Relaxed structures from a DFT study of Pt on Mo's site in free-standing monolayer 2H-MoTe2

They can include metastable forms and reference structures, such as a clean host or a free molecule. Learned potentials proposed many of the starting structures, and made any amorphous part.

A slab (Mo35PtTe72, charge -1, net moment 1 μB), relaxed in HSE06:
108
Lattice="21.0747 0 0 -10.5374 18.2512 0 0 0 20" pbc="T T F"
Te -0.074 2.27 8.012
Te -1.792 5.198 8.049
Te -8.575 17.051 7.982
Te 3.524 2.033 8.068
Te 7.053 2.019 8.115
Te 5.276 5.093 8.115
Te 8.793 5.071 8.147
Te 1.768 5.179 8.052
Te 0.001 8.16 8.142
Te 3.526 8.152 8.131
Te -5.254 11.133 8.15
Te -1.744 11.165 8.141
Te -6.95 14.109 8.078
Te -3.474 14.172 8.141
Te -5.156 17.192 8.052
Te -1.713 17.225 8.132
Te 10.555 2.022 8.154
Te 14.052 2.003 8.192
Te 17.531 1.965 8.228
Te 12.303 5.061 8.173
Te 15.808 5.064 8.181
Te -3.528 8.145 8.152
Te 7.034 8.125 8.153
Te 10.539 8.112 8.167
Te 14.045 8.108 8.161
Te 1.765 11.178 8.152
Te 5.271 11.171 8.169
Te 8.769 11.159 8.184
Te 12.283 11.152 8.181
Te 0.023 14.191 8.154
Te 3.528 14.202 8.204
Te 7.029 14.228 8.227
Te 10.473 14.205 8.202
Te 1.766 17.224 8.171
Te 5.27 17.209 8.201
Te 8.992 17.378 8.577
Pt 0.663 0.351 9.601
Mo 1.744 3.165 9.807
Mo -6.918 18.172 9.806
Mo 5.273 3.039 9.864
Mo 8.783 3.034 9.923
Mo -1.845 3.269 9.885
Mo -3.492 6.13 9.938
Mo -0.002 6.105 9.892
Mo 3.503 6.11 9.896
Mo 7.023 6.084 9.921
Mo 10.537 6.081 9.947
Mo 1.769 9.149 9.928
Mo 5.272 9.129 9.94
Mo 15.798 9.131 9.95
Mo -1.763 9.154 9.934
Mo -6.99 12.159 9.94
Mo -3.498 12.153 9.936
Mo 0 12.168 9.944
Mo 12.383 15.048 9.885
Mo -5.252 15.2 9.894
Mo -1.737 15.207 9.931
Mo -3.489 18.227 9.899
Mo -0.001 18.246 9.945
Mo 12.287 3.031 9.959
Mo 15.782 3.05 9.976
Mo 14.053 6.096 9.955
Mo 8.781 9.122 9.956
Mo 12.299 9.117 9.954
Mo 3.505 12.157 9.964
Mo 7.004 12.157 9.977
Mo 10.528 12.16 9.974
Mo 1.743 15.204 9.966
Mo 5.261 15.201 10.025
Mo 3.486 18.215 9.983
Mo 8.736 15.131 10.1
Mo 6.882 18.198 10.09
Te -0.067 1.999 11.476
Te -8.8 17.195 11.508
Te 3.468 2.001 11.576
Te 6.998 2.02 11.677
Te 10.52 2.025 11.731
Te 17.583 2.077 11.742
Te 5.249 5.047 11.674
Te 1.75 5.076 11.679
Te 8.768 5.059 11.714
Te 12.294 5.067 11.736
Te 15.822 5.093 11.733
Te -3.51 8.138 11.732
Te 0.008 8.12 11.693
Te 3.511 8.105 11.712
Te 7.019 8.094 11.726
Te 10.538 8.103 11.739
Te 14.051 8.112 11.747
Te 1.746 11.146 11.739
Te 12.312 11.148 11.732
Te -5.251 11.15 11.736
Te -1.752 11.159 11.736
Te -6.96 14.176 11.735
Te -3.505 14.198 11.699
Te -0.013 14.188 11.74
Te -5.258 17.23 11.682
Te -1.763 17.235 11.718
Te 14.038 2.019 11.754
Te -1.739 5.157 11.759
Te 5.253 11.131 11.752
Te 8.774 11.141 11.755
Te 6.972 14.14 11.842
Te 3.479 14.172 11.766
Te 10.593 14.182 11.774
Te 1.722 17.227 11.758
Te 5.172 17.201 11.864
Te 8.558 17.111 12.018

A slab (Mo35PtTe72, charge +2), relaxed in r2SCAN+rVV10:
108
Lattice="21.2375 0 0 -10.6187 18.3922 0 0 0 20" pbc="T T F"
Te 7.101 2.049 8.209
Te 14.137 2.048 8.209
Te 3.59 2.058 8.18
Te 10.619 2.053 8.193
Te 17.648 2.058 8.18
Te -1.768 5.117 8.151
Te 1.769 5.117 8.151
Te 5.317 5.126 8.209
Te 8.854 5.119 8.202
Te 12.385 5.119 8.202
Te 15.921 5.126 8.21
Te -3.546 8.169 8.204
Te 0 8.152 8.229
Te 3.547 8.169 8.204
Te 7.087 8.181 8.195
Te 10.619 8.183 8.203
Te 14.151 8.181 8.195
Te -5.309 11.232 8.204
Te -1.767 11.23 8.199
Te 1.768 11.23 8.198
Te 5.31 11.232 8.204
Te 8.85 11.246 8.206
Te 12.388 11.246 8.206
Te -7.05 14.293 8.183
Te -3.529 14.296 8.216
Te 0 14.294 8.199
Te 3.529 14.296 8.215
Te 7.05 14.293 8.182
Te 10.619 14.318 8.201
Te -5.239 17.349 8.155
Te 5.24 17.349 8.155
Te -1.753 17.371 8.202
Te 1.753 17.37 8.202
Te -8.734 17.373 8.264
Te 8.736 17.374 8.264
Te 0.001 1.962 8.385
Mo 3.724 0.041 10
Mo 10.619 0.017 10
Mo 17.514 0.041 10
Mo 5.326 3.077 10
Mo 8.864 3.073 10
Mo 12.375 3.073 10
Mo 15.912 3.076 10
Mo 1.888 3.156 10
Mo 19.351 3.155 10
Mo -3.512 6.119 10
Mo 0 6.056 10
Mo 3.513 6.119 10
Mo 7.086 6.148 10
Mo 10.619 6.141 10
Mo 14.152 6.148 10
Mo -1.784 9.192 10
Mo 1.785 9.192 10
Mo 5.322 9.189 10
Mo 8.847 9.204 10
Mo 12.391 9.204 10
Mo 15.916 9.188 10
Mo -3.536 12.245 10
Mo 3.537 12.245 10
Mo -7.076 12.273 10.001
Mo 0 12.251 10
Mo 7.077 12.273 10
Mo 10.619 12.276 10
Mo -8.801 15.288 10.001
Mo -5.313 15.344 10.001
Mo -1.755 15.328 10
Mo 1.755 15.328 10
Mo 5.313 15.344 10
Mo 8.802 15.287 10
Pt 10.62 18.121 10.002
Mo -3.531 18.378 10
Mo 3.531 18.378 10
Te 0.001 1.962 11.614
Te -8.733 17.373 11.738
Te 8.734 17.374 11.737
Te 7.101 2.049 11.791
Te 14.137 2.049 11.791
Te 3.59 2.059 11.82
Te 10.619 2.053 11.807
Te 17.648 2.058 11.82
Te -1.768 5.117 11.849
Te 1.769 5.117 11.849
Te 5.317 5.126 11.791
Te 8.853 5.119 11.798
Te 12.385 5.119 11.798
Te 15.921 5.125 11.791
Te -3.546 8.169 11.796
Te 0 8.151 11.772
Te 3.547 8.169 11.796
Te 7.087 8.181 11.806
Te 10.619 8.183 11.797
Te 14.151 8.181 11.806
Te -5.309 11.232 11.797
Te -1.767 11.229 11.802
Te 1.767 11.229 11.802
Te 5.31 11.232 11.796
Te 8.85 11.246 11.795
Te 12.388 11.245 11.795
Te -7.05 14.293 11.818
Te -3.529 14.296 11.785
Te 0 14.294 11.802
Te 3.529 14.296 11.785
Te 7.05 14.293 11.818
Te 10.619 14.318 11.799
Te -5.239 17.349 11.846
Te 5.24 17.349 11.846
Te -1.753 17.371 11.799
Te 1.753 17.371 11.799

A slab (Mo35PtTe72, charge +2), relaxed in rev-vdW-DF2:
108
Lattice="21.2289 0 0 -10.6145 18.3848 0 0 0 20" pbc="T T F"
Te -1.766 5.113 8.131
Te 1.767 5.114 8.131
Te -5.24 17.343 8.138
Te 5.24 17.343 8.138
Te 7.098 2.046 8.194
Te 14.131 2.046 8.194
Te 3.588 2.06 8.158
Te 10.615 2.052 8.178
Te 17.642 2.06 8.158
Te 5.314 5.121 8.198
Te 8.849 5.117 8.187
Te 12.38 5.116 8.187
Te 15.916 5.121 8.198
Te 0 8.146 8.217
Te -3.545 8.163 8.19
Te 3.545 8.163 8.19
Te 7.085 8.177 8.178
Te 10.615 8.18 8.188
Te 14.145 8.177 8.178
Te -5.308 11.227 8.189
Te -1.767 11.224 8.183
Te 1.767 11.224 8.182
Te 5.308 11.227 8.189
Te 8.847 11.242 8.191
Te 12.383 11.241 8.191
Te -7.048 14.289 8.166
Te -3.528 14.291 8.202
Te 0 14.286 8.182
Te 3.528 14.29 8.201
Te 7.048 14.289 8.166
Te 10.615 14.313 8.184
Te -1.753 17.363 8.188
Te 1.753 17.363 8.187
Te -8.731 17.372 8.252
Te 8.733 17.373 8.253
Te 0.001 1.986 8.363
Mo 10.615 0.017 10
Mo 3.726 0.051 10
Mo 17.503 0.051 10
Mo 5.322 3.068 10
Mo 8.86 3.071 10
Mo 12.37 3.071 10
Mo 15.907 3.068 10
Mo 1.902 3.157 10
Mo 19.328 3.157 10
Mo 0 6.045 10
Mo -3.502 6.112 10
Mo 3.503 6.112 10
Mo 7.084 6.147 10
Mo 10.615 6.138 10
Mo 14.146 6.147 10
Mo -1.785 9.188 10
Mo 1.786 9.188 10
Mo 5.322 9.183 10
Mo 8.843 9.2 10
Mo 12.387 9.2 10
Mo 15.908 9.183 10
Mo -3.535 12.239 10.001
Mo 0 12.245 10
Mo 3.535 12.239 10
Mo -7.073 12.269 10.001
Mo 7.073 12.27 10.001
Mo 10.615 12.273 10
Mo -8.801 15.279 10.001
Mo -5.313 15.34 10.001
Mo -1.753 15.321 10
Mo 1.753 15.321 10
Mo 5.313 15.34 10
Mo 8.802 15.279 10
Pt 10.616 18.141 10.001
Mo -3.533 18.37 10
Mo 3.533 18.369 10
Te 0.001 1.985 11.636
Te -8.73 17.373 11.749
Te 8.731 17.373 11.748
Te 7.098 2.046 11.806
Te 14.131 2.046 11.807
Te 3.588 2.06 11.842
Te 10.615 2.052 11.823
Te 17.642 2.06 11.842
Te 5.314 5.121 11.802
Te 8.849 5.116 11.813
Te 12.38 5.116 11.813
Te 15.916 5.12 11.802
Te 0 8.146 11.784
Te -3.545 8.163 11.811
Te 3.545 8.163 11.811
Te 7.085 8.177 11.823
Te 10.615 8.179 11.812
Te 14.145 8.177 11.823
Te -5.308 11.227 11.812
Te -1.767 11.224 11.818
Te 1.767 11.224 11.818
Te 5.308 11.227 11.812
Te 8.847 11.242 11.81
Te 12.383 11.241 11.81
Te -7.048 14.289 11.835
Te -3.528 14.291 11.799
Te 0 14.286 11.818
Te 3.529 14.29 11.8
Te 7.048 14.289 11.834
Te 10.615 14.313 11.816
Te -1.753 17.363 11.813
Te 1.753 17.363 11.813
Te -1.765 5.113 11.869
Te 1.766 5.113 11.869
Te -5.24 17.344 11.863
Te 5.24 17.344 11.862

A slab (Mo80PtTe162, charge +2), relaxed in r2SCAN+rVV10:
243
Lattice="31.8562 0 0 -15.9281 27.5883 0 0 0 20" pbc="T T F"
Te 3.597 2.06 8.181
Te 7.114 2.051 8.211
Te 10.642 2.053 8.2
Te 14.166 2.051 8.204
Te 17.691 2.051 8.204
Te 21.215 2.053 8.2
Te 24.742 2.051 8.211
Te 28.26 2.06 8.181
Te -1.771 5.114 8.154
Te 1.771 5.114 8.154
Te 5.325 5.126 8.212
Te 8.866 5.119 8.204
Te 12.399 5.119 8.204
Te 15.928 5.118 8.203
Te 19.458 5.119 8.204
Te 22.99 5.119 8.204
Te 26.531 5.126 8.212
Te 0 8.149 8.232
Te -3.55 8.167 8.206
Te 3.55 8.167 8.206
Te 7.094 8.182 8.2
Te 10.629 8.182 8.204
Te 14.162 8.183 8.203
Te 17.694 8.183 8.203
Te 21.227 8.183 8.204
Te 24.762 8.182 8.2
Te -5.314 11.236 8.208
Te -1.771 11.228 8.202
Te 1.772 11.228 8.202
Te 5.314 11.236 8.208
Te 8.856 11.243 8.204
Te 12.393 11.245 8.203
Te 15.928 11.245 8.203
Te 19.463 11.245 8.203
Te 23 11.243 8.204
Te -7.082 14.302 8.204
Te -3.541 14.296 8.206
Te 0 14.292 8.208
Te 3.541 14.296 8.206
Te 7.083 14.301 8.204
Te 10.623 14.306 8.205
Te 14.16 14.307 8.204
Te 17.696 14.307 8.204
Te 21.233 14.306 8.205
Te -8.85 17.367 8.206
Te -5.31 17.364 8.206
Te -1.77 17.362 8.206
Te 1.77 17.362 8.206
Te 5.31 17.364 8.206
Te 8.85 17.367 8.206
Te 12.391 17.368 8.202
Te 15.928 17.371 8.205
Te 19.465 17.368 8.202
Te -10.618 20.429 8.205
Te -7.074 20.431 8.203
Te -3.538 20.431 8.207
Te 0 20.43 8.205
Te 3.538 20.431 8.207
Te 7.075 20.43 8.203
Te 10.618 20.429 8.205
Te 14.159 20.437 8.209
Te 17.698 20.437 8.209
Te -12.356 23.489 8.185
Te -8.832 23.497 8.218
Te -5.297 23.499 8.202
Te -1.766 23.499 8.205
Te 1.766 23.499 8.205
Te 5.298 23.499 8.201
Te 8.832 23.497 8.218
Te 12.356 23.489 8.185
Te 15.928 23.512 8.203
Te -10.542 26.548 8.157
Te 10.542 26.548 8.157
Te -7.046 26.572 8.205
Te -3.525 26.569 8.205
Te 0 26.569 8.203
Te 3.525 26.568 8.204
Te 7.047 26.572 8.205
Te -14.041 26.571 8.268
Te 14.042 26.571 8.268
Te 0 1.964 8.382
Mo 3.73 0.043 10
Mo 10.639 0.013 10
Mo 14.166 0.007 10
Mo 17.691 0.007 10
Mo 21.217 0.013 10
Mo 28.127 0.043 10
Mo 1.89 3.149 10
Mo 5.333 3.075 10
Mo 8.877 3.073 10
Mo 12.399 3.075 10
Mo 15.928 3.076 10
Mo 19.457 3.075 10
Mo 22.98 3.073 10
Mo 26.523 3.075 10
Mo 29.967 3.149 10
Mo -3.516 6.114 10
Mo 0 6.051 10
Mo 3.516 6.114 10
Mo 7.094 6.145 10
Mo 10.63 6.14 10
Mo 14.163 6.141 10
Mo 17.693 6.141 10
Mo 21.227 6.14 10
Mo 24.762 6.145 10
Mo -1.787 9.185 10
Mo 1.787 9.185 10
Mo 5.321 9.186 10
Mo 8.857 9.2 10
Mo 12.395 9.204 10
Mo 15.928 9.204 10
Mo 19.462 9.204 10
Mo 23 9.2 10
Mo 26.535 9.186 10
Mo 0 12.24 10
Mo -3.537 12.25 10
Mo 3.538 12.25 10
Mo 7.085 12.259 10
Mo 10.625 12.264 10
Mo 14.16 12.266 10
Mo 17.696 12.266 10
Mo 21.232 12.264 10
Mo 24.771 12.259 10
Mo -5.312 15.319 10
Mo -1.772 15.317 10
Mo 1.772 15.317 10
Mo 5.312 15.319 10
Mo 8.852 15.324 10
Mo 12.393 15.33 10
Mo 15.928 15.33 10
Mo 19.464 15.33 10
Mo 23.004 15.324 10
Mo -7.08 18.391 10
Mo -3.54 18.386 10
Mo 0 18.385 10
Mo 3.54 18.386 10
Mo 7.08 18.391 10
Mo 10.626 18.39 10
Mo 14.157 18.395 10
Mo 17.699 18.395 10
Mo 21.231 18.39 10
Mo -8.849 21.446 10
Mo 8.849 21.446 10
Mo -12.385 21.47 10.001
Mo -5.31 21.459 10
Mo -1.768 21.456 10
Mo 1.769 21.456 10
Mo 5.31 21.459 10
Mo 12.385 21.47 10
Mo 15.928 21.471 10
Mo -14.11 24.484 10.001
Mo -10.62 24.543 10
Mo -7.058 24.53 10
Mo -3.535 24.523 10
Mo 0 24.527 10
Mo 3.535 24.523 10
Mo 7.058 24.53 10
Mo 10.62 24.543 10
Mo 14.11 24.484 10
Pt 15.928 27.322 10.001
Mo -8.832 27.577 10
Mo 8.832 27.577 10
Te 0 1.963 11.617
Te -14.04 26.571 11.733
Te 14.04 26.571 11.733
Te 3.597 2.06 11.819
Te 7.114 2.051 11.789
Te 10.642 2.053 11.801
Te 14.166 2.051 11.797
Te 17.691 2.051 11.797
Te 21.215 2.053 11.801
Te 24.742 2.051 11.789
Te 28.259 2.06 11.819
Te -1.771 5.114 11.846
Te 1.771 5.114 11.846
Te 5.325 5.126 11.788
Te 8.866 5.119 11.796
Te 12.399 5.119 11.797
Te 15.928 5.118 11.798
Te 19.458 5.119 11.797
Te 22.99 5.119 11.797
Te 26.531 5.126 11.788
Te 0 8.148 11.769
Te -3.55 8.167 11.795
Te 3.55 8.167 11.795
Te 7.094 8.182 11.801
Te 10.629 8.182 11.797
Te 14.162 8.183 11.797
Te 17.694 8.183 11.797
Te 21.227 8.183 11.797
Te 24.762 8.182 11.801
Te -5.314 11.236 11.793
Te -1.771 11.228 11.799
Te 1.772 11.228 11.799
Te 5.314 11.236 11.793
Te 8.856 11.243 11.797
Te 12.393 11.245 11.798
Te 15.928 11.245 11.797
Te 19.463 11.245 11.798
Te 23 11.243 11.797
Te -7.082 14.302 11.797
Te -3.541 14.296 11.795
Te 0 14.292 11.792
Te 3.541 14.296 11.795
Te 7.083 14.301 11.796
Te 10.623 14.306 11.796
Te 14.16 14.307 11.797
Te 17.696 14.307 11.797
Te 21.233 14.306 11.796
Te -8.85 17.367 11.794
Te -5.31 17.364 11.795
Te -1.77 17.362 11.795
Te 1.77 17.362 11.795
Te 5.31 17.364 11.795
Te 8.85 17.367 11.794
Te 12.391 17.368 11.798
Te 15.928 17.371 11.796
Te 19.465 17.368 11.798
Te -10.617 20.429 11.796
Te -7.074 20.43 11.797
Te -3.538 20.431 11.794
Te 0 20.43 11.795
Te 3.538 20.431 11.794
Te 7.075 20.43 11.797
Te 10.618 20.429 11.796
Te 14.159 20.437 11.792
Te 17.698 20.437 11.792
Te -12.356 23.489 11.816
Te -8.832 23.497 11.783
Te -5.297 23.499 11.799
Te -1.766 23.499 11.795
Te 1.766 23.499 11.795
Te 5.298 23.499 11.799
Te 8.832 23.497 11.783
Te 12.357 23.489 11.815
Te 15.928 23.512 11.797
Te -10.542 26.548 11.844
Te 10.542 26.548 11.843
Te -7.046 26.572 11.795
Te -3.525 26.569 11.796
Te 0 26.569 11.798
Te 3.525 26.568 11.796
Te 7.047 26.572 11.796

A slab (Mo35PtTe72, charge +1, net moment 3 μB), relaxed in rev-vdW-DF2:
108
Lattice="21.2289 0 0 -10.6145 18.3848 0 0 0 20" pbc="T T F"
Te -1.773 5.156 8.143
Te 1.77 5.156 8.142
Te -7.035 14.271 8.143
Te 7.033 14.271 8.143
Te -5.264 17.339 8.143
Te 5.262 17.339 8.143
Te 3.548 2.048 8.183
Te 7.082 2.039 8.194
Te 10.613 2.046 8.18
Te 14.145 2.039 8.195
Te 17.675 2.05 8.182
Te 5.307 5.112 8.194
Te 8.845 5.106 8.189
Te 12.382 5.106 8.19
Te 15.919 5.113 8.195
Te -3.546 8.177 8.188
Te -0.002 8.179 8.204
Te 3.544 8.177 8.188
Te 7.079 8.168 8.18
Te 10.613 8.17 8.19
Te 14.148 8.168 8.18
Te -5.305 11.225 8.188
Te -1.767 11.236 8.181
Te 1.765 11.236 8.182
Te 5.303 11.225 8.188
Te 8.839 11.229 8.195
Te 12.388 11.229 8.195
Te -3.532 14.293 8.204
Te -0.001 14.295 8.182
Te 3.529 14.293 8.204
Te 10.613 14.282 8.182
Te -1.761 17.364 8.188
Te 1.758 17.364 8.188
Te -0.002 2.099 8.293
Te -8.797 17.333 8.293
Te 8.794 17.333 8.294
Mo 3.69 0.008 10
Mo 10.613 0.011 9.999
Mo 17.536 0.011 10.001
Pt 21.227 -0.002 10.003
Mo 5.312 3.066 9.999
Mo 8.852 3.06 9.999
Mo 12.374 3.06 10
Mo 15.914 3.067 10
Mo 1.852 3.191 10
Mo 19.372 3.19 10.001
Mo -3.52 6.134 10
Mo -0.001 6.109 10
Mo 3.518 6.134 9.999
Mo 7.076 6.136 9.999
Mo 10.613 6.127 9.999
Mo 14.15 6.136 10
Mo -1.782 9.203 9.999
Mo 1.779 9.202 9.999
Mo 5.317 9.185 9.999
Mo 8.837 9.186 9.999
Mo 12.389 9.186 9.999
Mo 15.909 9.185 9.999
Mo -3.535 12.24 9.999
Mo 3.533 12.24 10
Mo 10.614 12.248 10
Mo -7.062 12.269 10
Mo -0.002 12.255 9.999
Mo 7.06 12.269 10
Mo 8.778 15.181 10.001
Mo 12.449 15.181 10
Mo -5.325 15.329 10
Mo -1.755 15.324 9.999
Mo 1.752 15.324 10
Mo 5.322 15.329 10
Mo -3.543 18.364 9.999
Mo 3.541 18.364 10
Te -0.002 2.101 11.708
Te -8.796 17.333 11.708
Te 8.792 17.332 11.709
Te 3.55 2.049 11.817
Te 7.082 2.039 11.804
Te 10.613 2.046 11.819
Te 14.144 2.039 11.805
Te 17.675 2.051 11.819
Te 5.307 5.113 11.804
Te 8.844 5.106 11.809
Te 12.382 5.106 11.809
Te 15.919 5.113 11.805
Te -3.546 8.178 11.811
Te -0.001 8.179 11.795
Te 3.544 8.177 11.811
Te 7.079 8.168 11.819
Te 10.613 8.169 11.809
Te 14.148 8.168 11.819
Te -5.305 11.224 11.811
Te -1.767 11.236 11.818
Te 1.764 11.236 11.817
Te 5.303 11.224 11.811
Te 8.839 11.229 11.805
Te 12.388 11.229 11.805
Te -3.531 14.293 11.795
Te -0.002 14.294 11.817
Te 3.528 14.293 11.795
Te 10.614 14.281 11.818
Te -1.761 17.364 11.811
Te 1.758 17.364 11.811
Te -1.772 5.157 11.857
Te 1.77 5.157 11.857
Te -7.035 14.271 11.858
Te 7.033 14.271 11.857
Te -5.264 17.339 11.857
Te 5.261 17.339 11.857

A slab (Mo80PtTe162, charge +1, net moment 3 μB), relaxed in r2SCAN+rVV10:
243
Lattice="31.8562 0 0 -15.9281 27.5883 0 0 0 20" pbc="T T F"
Te 1.768 5.191 8.128
Te -10.547 26.524 8.129
Te 3.535 2.04 8.238
Te 7.087 2.035 8.211
Te 10.627 2.046 8.199
Te 14.159 2.046 8.205
Te 17.693 2.047 8.204
Te 21.226 2.049 8.202
Te 24.763 2.049 8.209
Te 28.299 2.051 8.201
Te 5.306 5.119 8.21
Te 8.848 5.108 8.21
Te 12.389 5.111 8.204
Te 15.925 5.111 8.204
Te 19.461 5.113 8.204
Te 23 5.114 8.206
Te 26.542 5.122 8.212
Te -1.77 5.159 8.167
Te -3.551 8.19 8.203
Te -0.004 8.197 8.222
Te 3.551 8.195 8.209
Te 7.086 8.181 8.199
Te 10.62 8.174 8.204
Te 14.157 8.174 8.204
Te 17.694 8.175 8.204
Te 21.231 8.176 8.204
Te 24.768 8.182 8.203
Te -5.314 11.247 8.206
Te 5.314 11.25 8.204
Te 8.852 11.239 8.205
Te 12.389 11.236 8.204
Te 15.926 11.236 8.204
Te 19.464 11.237 8.204
Te 23.002 11.241 8.204
Te -1.773 11.253 8.202
Te 1.772 11.254 8.199
Te -7.08 14.304 8.203
Te -3.541 14.309 8.204
Te 0.001 14.31 8.206
Te 3.542 14.31 8.205
Te 7.081 14.305 8.203
Te 10.62 14.299 8.204
Te 14.158 14.298 8.204
Te 17.696 14.298 8.204
Te 21.236 14.3 8.204
Te -8.845 17.363 8.206
Te -5.306 17.367 8.204
Te -1.767 17.372 8.204
Te 1.771 17.372 8.204
Te 5.309 17.369 8.204
Te 8.847 17.362 8.205
Te 12.388 17.358 8.202
Te 15.929 17.361 8.205
Te 19.468 17.358 8.2
Te -10.611 20.417 8.203
Te -7.068 20.427 8.2
Te -3.535 20.434 8.206
Te 0.002 20.436 8.204
Te 3.539 20.435 8.205
Te 7.073 20.429 8.202
Te 10.612 20.417 8.205
Te 14.156 20.42 8.209
Te 17.706 20.424 8.212
Te -12.345 23.475 8.169
Te -8.831 23.486 8.222
Te -5.296 23.496 8.199
Te -1.764 23.501 8.205
Te 1.769 23.502 8.204
Te 5.301 23.499 8.202
Te 8.831 23.49 8.214
Te 12.344 23.466 8.177
Te 15.926 23.482 8.2
Te 10.566 26.545 8.176
Te -7.055 26.566 8.209
Te -3.529 26.565 8.204
Te 0.001 26.568 8.203
Te 3.531 26.569 8.205
Te 7.06 26.57 8.205
Te 0.021 2.071 8.337
Te 14.072 26.517 8.257
Te -14.12 26.57 8.335
Mo 10.637 0.009 10
Mo 14.164 0.001 10
Mo 17.694 0.003 10
Mo 21.226 0.008 10
Mo 28.194 0.003 10
Mo 5.328 3.076 10
Mo 8.859 3.055 10
Mo 12.389 3.068 10
Mo 15.927 3.069 10
Mo 19.462 3.069 10
Mo 22.994 3.067 10
Mo 26.537 3.071 10
Mo 30.009 3.182 10
Mo 1.825 3.273 10
Mo -3.527 6.145 10
Mo 0.008 6.122 10
Mo 3.513 6.142 10
Mo 7.075 6.144 10
Mo 10.621 6.132 10
Mo 14.157 6.131 10
Mo 17.693 6.133 10
Mo 21.231 6.134 10
Mo 24.77 6.142 10
Mo -1.789 9.216 10
Mo 1.782 9.219 10
Mo 5.326 9.207 10
Mo 8.851 9.195 10
Mo 12.388 9.195 10
Mo 15.926 9.195 10
Mo 19.462 9.196 10
Mo 23.001 9.198 10
Mo 26.537 9.202 10
Mo -3.54 12.268 10
Mo 0.001 12.265 10
Mo 3.539 12.267 10
Mo 7.083 12.266 10
Mo 10.621 12.258 10
Mo 14.158 12.257 10
Mo 17.695 12.257 10
Mo 21.233 12.259 10
Mo 24.771 12.264 10
Mo -5.311 15.326 10
Mo -1.771 15.33 10
Mo 1.772 15.331 10
Mo 5.313 15.327 10
Mo 8.85 15.322 10
Mo 12.389 15.32 10
Mo 15.927 15.32 10
Mo 19.466 15.321 10
Mo 23.006 15.321 10
Mo -7.074 18.388 10
Mo -3.538 18.39 10
Mo 0.002 18.393 10
Mo 3.541 18.392 10
Mo 7.079 18.39 10
Mo 10.62 18.378 10
Mo 14.154 18.379 10
Mo 17.703 18.38 10
Mo 21.234 18.378 10
Mo -8.841 21.43 10
Mo 8.845 21.442 10
Mo 15.928 21.447 10
Mo -12.369 21.461 10
Mo -5.306 21.456 10
Mo -1.765 21.458 10
Mo 1.771 21.459 10
Mo 5.31 21.458 10
Mo 12.377 21.452 10
Mo 14.101 24.416 10
Mo 17.759 24.4 10
Mo -10.621 24.534 10
Mo -7.053 24.521 10
Mo -3.535 24.52 10
Mo 0.002 24.526 10
Mo 3.537 24.524 10
Mo 7.063 24.526 10
Mo 10.615 24.522 10
Mo -12.179 27.531 10
Pt 15.818 27.519 10
Mo -8.852 27.559 10
Mo 8.84 27.58 10
Te 0.021 2.071 11.663
Te 14.072 26.517 11.744
Te -14.119 26.57 11.666
Te 3.535 2.04 11.762
Te 7.087 2.035 11.789
Te 10.627 2.046 11.8
Te 14.159 2.046 11.794
Te 17.693 2.047 11.795
Te 21.226 2.049 11.798
Te 24.763 2.049 11.791
Te 28.299 2.051 11.8
Te 5.306 5.119 11.789
Te 8.848 5.108 11.789
Te 12.389 5.111 11.796
Te 15.925 5.111 11.796
Te 19.461 5.113 11.795
Te 23 5.114 11.794
Te 26.542 5.122 11.788
Te -1.77 5.16 11.833
Te -3.551 8.19 11.796
Te -0.004 8.197 11.777
Te 3.551 8.195 11.791
Te 7.086 8.181 11.8
Te 10.62 8.174 11.796
Te 14.157 8.174 11.795
Te 17.694 8.175 11.796
Te 21.231 8.176 11.795
Te 24.768 8.182 11.796
Te -5.314 11.247 11.793
Te 5.314 11.25 11.795
Te 8.852 11.239 11.794
Te 12.389 11.236 11.796
Te 15.926 11.236 11.796
Te 19.464 11.237 11.796
Te 23.002 11.241 11.795
Te -1.773 11.253 11.797
Te 1.772 11.254 11.8
Te -7.08 14.304 11.796
Te -3.541 14.309 11.795
Te 0.001 14.31 11.793
Te 3.542 14.31 11.795
Te 7.081 14.305 11.797
Te 10.62 14.299 11.795
Te 14.158 14.298 11.795
Te 17.696 14.298 11.795
Te 21.236 14.3 11.795
Te -8.845 17.363 11.793
Te -5.306 17.367 11.795
Te -1.767 17.372 11.795
Te 1.771 17.372 11.795
Te 5.309 17.369 11.795
Te 8.847 17.362 11.795
Te 12.388 17.358 11.798
Te 15.929 17.361 11.794
Te 19.468 17.358 11.799
Te -10.611 20.417 11.796
Te -7.067 20.427 11.8
Te -3.535 20.434 11.793
Te 0.002 20.436 11.795
Te 3.539 20.435 11.794
Te 7.073 20.429 11.797
Te 10.612 20.417 11.795
Te 14.156 20.42 11.791
Te 17.706 20.424 11.788
Te -12.345 23.475 11.831
Te -8.831 23.486 11.778
Te -5.296 23.496 11.8
Te -1.765 23.501 11.795
Te 1.769 23.502 11.795
Te 5.301 23.499 11.797
Te 8.831 23.49 11.786
Te 12.344 23.466 11.823
Te 15.926 23.482 11.8
Te 10.565 26.545 11.824
Te -7.055 26.566 11.791
Te -3.529 26.565 11.795
Te 0.001 26.568 11.797
Te 3.531 26.569 11.795
Te 7.06 26.57 11.794
Te 1.768 5.191 11.871
Te -10.547 26.524 11.872
